Relaxed structures: P63mc ZnS(10-10) [4H polytype] on Pnma CuSbS2(001)

1 cell of ZnS(10-10) on 2 of CuSbS2(001), with [1-210] along [010]; the film is strained by −0.7% and −2.7% in the plane and +1.5% along its normal. The learned potential PET-MAD placed the film on the substrate, for up to three pairs of terminations. DFT then relaxed up to 6 Å on each side of the interface, with the rest of the substrate held and the rest of the film rigid, and the same atoms of each slab alone.

The interface (16 Cu, 56 S, 16 Sb and 24 Zn atoms), relaxed in r2SCAN+rVV10:
112
Lattice="3.7688 0 0 0 12.0849 0 0 0 61.44" pbc="T T F"
S 0.941 2.344 6.745
S 0.941 8.387 6.745
Cu 0.945 4.447 7.411
Cu 0.945 10.49 7.411
S 2.829 5.472 7.837
S 2.829 11.514 7.837
Sb 2.827 1.809 8.387
Sb 2.827 7.851 8.387
Sb 0.94 4.441 10.369
Sb 0.94 10.484 10.369
S 0.942 0.787 10.83
S 0.942 6.83 10.83
Cu 2.827 1.506 11.895
Cu 2.827 7.549 11.895
S 2.827 3.78 11.982
S 2.827 9.822 11.982
S 2.827 0.758 14.048
S 2.827 6.801 14.048
Cu 2.827 4.528 14.135
Cu 2.827 10.57 14.135
S 0.942 3.773 15.218
S 0.942 9.816 15.218
Sb 0.942 1.37 15.702
Sb 0.942 7.412 15.702
Sb 2.827 4.672 17.535
Sb 2.827 10.715 17.535
S 2.827 2.269 18.02
S 2.827 8.311 18.02
Cu 0.942 1.515 19.103
Cu 0.942 7.557 19.103
S 0.942 5.284 19.189
S 0.942 11.327 19.189
S 0.942 2.263 21.256
Cu 0.942 4.536 21.342
S 0.942 8.305 21.256
Cu 0.942 10.579 21.342
S 2.827 5.29 22.426
S 2.827 11.333 22.426
Sb 2.827 1.651 22.91
Sb 2.827 7.694 22.91
Sb 0.942 4.391 24.743
Sb 0.942 10.434 24.743
S 0.942 0.752 25.227
S 0.942 6.795 25.227
Cu 2.827 1.506 26.311
Cu 2.827 7.549 26.311
S 2.827 3.78 26.397
S 2.827 9.822 26.397
S 2.827 0.758 28.463
Cu 2.827 4.528 28.55
S 2.827 6.801 28.463
Cu 2.827 10.57 28.55
S 0.942 3.829 29.618
S 0.943 9.803 29.591
Sb 0.942 1.491 30.072
Sb 0.942 7.38 30.144
Sb 2.83 10.704 31.767
Sb 2.829 4.815 32.264
S 2.83 8.344 32.342
Cu 0.946 1.518 32.752
S 2.83 2.543 33.15
S 0.946 11.445 33.381
Cu 0.945 7.714 33.533
S 0.945 5.472 33.797
S 0.951 8.57 35.629
Zn 0.95 10.794 35.675
S 2.834 5.526 36.619
S 2.834 11.709 36.644
Zn 2.835 7.78 36.702
Zn 2.835 1.809 37.097
Zn 0.95 5.121 37.79
S 0.95 2.715 37.865
S 2.837 8.665 38.893
Zn 2.837 10.94 38.908
Zn 0.953 7.976 40.036
S 0.952 11.723 40.012
Zn 0.951 1.936 40.081
S 0.953 5.681 40.055
S 2.835 2.671 41.174
Zn 2.837 4.972 41.162
S 0.953 8.713 42.236
Zn 0.953 11.016 42.247
Zn 2.836 1.957 43.377
S 2.838 5.696 43.368
Zn 2.837 7.998 43.367
S 2.838 11.739 43.378
S 0.951 2.671 44.509
Zn 0.953 4.972 44.498
S 2.837 8.713 45.571
Zn 2.838 11.016 45.582
Zn 0.951 1.957 46.713
S 0.953 5.696 46.704
Zn 0.953 7.998 46.702
S 0.953 11.739 46.714
S 2.835 2.671 47.845
Zn 2.837 4.972 47.834
S 0.953 8.713 48.907
Zn 0.953 11.016 48.918
Zn 2.837 7.962 49.962
S 2.837 11.729 50.027
Zn 2.836 1.949 50.066
S 2.838 5.668 50.063
Zn 0.953 4.839 51.123
S 0.952 2.575 51.277
S 2.837 8.779 52.156
Zn 2.837 11.227 52.307
Zn 0.952 7.819 52.804
S 0.953 5.673 53.414
S 0.952 11.55 53.495
Zn 0.954 1.725 53.617
Zn 2.837 4.526 53.995
S 2.838 2.503 54.714

The strained slab of P63mc ZnS(10-10) [4H polytype] alone (24 S and 24 Zn atoms), relaxed in r2SCAN+rVV10:
48
Lattice="3.7688 0 0 0 12.0849 0 0 0 33.6" pbc="T T F"
S 0.954 8.548 7.107
Zn 0.955 10.566 7.852
Zn 2.839 7.771 8.201
S 2.839 5.513 8.341
S 2.839 11.711 8.432
Zn 2.837 1.779 9.02
Zn 0.955 5.19 9.531
S 0.953 2.74 9.671
S 2.84 8.628 10.561
Zn 2.84 10.885 10.73
S 0.957 5.688 11.818
Zn 0.956 7.99 11.762
S 0.956 11.719 11.784
Zn 0.955 1.937 11.865
S 2.839 2.673 12.935
Zn 2.841 4.974 12.923
S 0.957 8.715 13.996
Zn 0.957 11.018 14.008
Zn 2.84 1.959 15.138
S 2.842 5.698 15.129
Zn 2.841 8 15.128
S 2.842 11.741 15.139
S 0.955 2.673 16.27
Zn 0.957 4.974 16.259
S 2.841 8.715 17.332
Zn 2.842 11.018 17.343
Zn 0.955 1.959 18.473
S 0.957 5.698 18.465
Zn 0.957 8 18.463
S 0.957 11.741 18.474
S 2.839 2.673 19.606
Zn 2.841 4.974 19.595
S 0.957 8.715 20.668
Zn 0.957 11.018 20.679
Zn 2.841 7.964 21.723
Zn 2.84 1.951 21.827
S 2.842 5.67 21.823
S 2.841 11.731 21.788
Zn 0.957 4.841 22.884
S 0.956 2.578 23.038
S 2.841 8.781 23.917
Zn 2.841 11.23 24.067
Zn 0.956 7.821 24.565
S 0.957 5.675 25.175
S 0.956 11.552 25.256
Zn 0.958 1.727 25.378
Zn 2.841 4.528 25.756
S 2.842 2.505 26.474

The interface (16 Cu, 56 S, 16 Sb and 24 Zn atoms), relaxed in r2SCAN+rVV10:
112
Lattice="3.7688 0 0 0 12.0849 0 0 0 61.44" pbc="T T F"
Sb 0.948 4.495 6.758
Sb 0.948 10.537 6.758
S 0.947 0.781 7.138
S 0.947 6.824 7.138
Cu 2.834 1.495 8.206
Cu 2.834 7.538 8.206
S 2.831 3.757 8.335
S 2.831 9.799 8.335
S 2.822 0.765 10.371
S 2.822 6.808 10.371
Cu 2.826 4.528 10.47
Cu 2.826 10.571 10.47
S 0.942 3.773 11.529
S 0.942 9.816 11.529
Sb 0.942 1.37 12.013
Sb 0.942 7.412 12.013
Sb 2.827 4.672 13.846
Sb 2.827 10.715 13.846
S 2.827 2.269 14.33
S 2.827 8.311 14.33
Cu 0.942 1.515 15.414
Cu 0.942 7.557 15.414
S 0.942 5.284 15.5
S 0.942 11.327 15.5
S 0.942 2.263 17.567
S 0.942 8.305 17.567
Cu 0.942 4.536 17.653
Cu 0.942 10.579 17.653
S 2.827 5.29 18.736
S 2.827 11.333 18.736
Sb 2.827 1.651 19.221
Sb 2.827 7.694 19.221
Sb 0.942 4.391 21.054
Sb 0.942 10.434 21.054
S 0.942 0.752 21.538
S 0.942 6.795 21.538
Cu 2.827 1.506 22.621
Cu 2.827 7.549 22.621
S 2.827 3.78 22.708
S 2.827 9.822 22.708
S 2.827 0.758 24.774
S 2.827 6.801 24.774
Cu 2.827 4.528 24.86
Cu 2.827 10.57 24.86
S 0.942 3.773 25.944
S 0.942 9.816 25.944
Sb 0.942 1.37 26.428
Sb 0.942 7.412 26.428
Sb 2.827 4.672 28.261
Sb 2.827 10.715 28.261
S 2.827 2.269 28.745
S 2.827 8.311 28.745
Cu 0.943 7.497 29.744
Cu 0.946 1.565 29.901
S 0.966 5.247 29.94
S 0.949 11.363 29.885
S 0.861 8.325 31.84
S 0.954 2.342 32.044
Cu 0.982 10.581 32.007
Cu 1.06 4.59 32.176
S 2.863 11.266 33.054
S 2.948 5.379 33.221
Sb 2.811 7.892 33.509
Sb 2.825 1.463 33.568
Zn 0.029 5.085 35.452
S 0.555 7.27 35.793
S 1.977 4.191 36.567
S 2.278 10.349 36.587
Zn 2.438 8.126 36.873
Zn 2.253 2.038 37.062
S 0.359 1.108 37.843
Zn 0.393 10.799 37.755
Zn 2.15 4.91 38.838
S 2.278 7.191 38.974
S 0.279 4.161 39.991
S 0.357 10.219 40.031
Zn 0.35 1.866 40.069
Zn 0.391 7.931 40.06
S 2.234 1.128 41.169
Zn 2.236 10.911 41.158
Zn 0.352 4.868 42.242
S 0.351 7.171 42.231
Zn 2.234 1.842 43.372
S 2.236 4.145 43.373
Zn 2.236 7.886 43.362
S 2.236 10.188 43.363
S 0.349 1.128 44.505
Zn 0.351 10.911 44.493
Zn 2.236 4.868 45.578
S 2.236 7.171 45.567
Zn 0.35 1.842 46.708
S 0.352 4.145 46.709
Zn 0.351 7.886 46.698
S 0.352 10.188 46.699
S 2.234 1.128 47.84
Zn 2.236 10.911 47.829
Zn 0.352 4.868 48.913
S 0.351 7.171 48.902
S 2.236 4.155 50.023
Zn 2.236 7.922 49.957
Zn 2.235 1.85 50.062
S 2.236 10.216 50.058
Zn 0.352 11.044 51.118
S 0.35 1.223 51.273
S 2.235 7.105 52.151
Zn 2.235 4.656 52.302
Zn 0.35 8.065 52.8
S 0.351 10.211 53.409
S 0.35 4.334 53.49
Zn 0.352 2.074 53.612
Zn 2.236 11.358 53.991
S 2.236 1.296 54.709
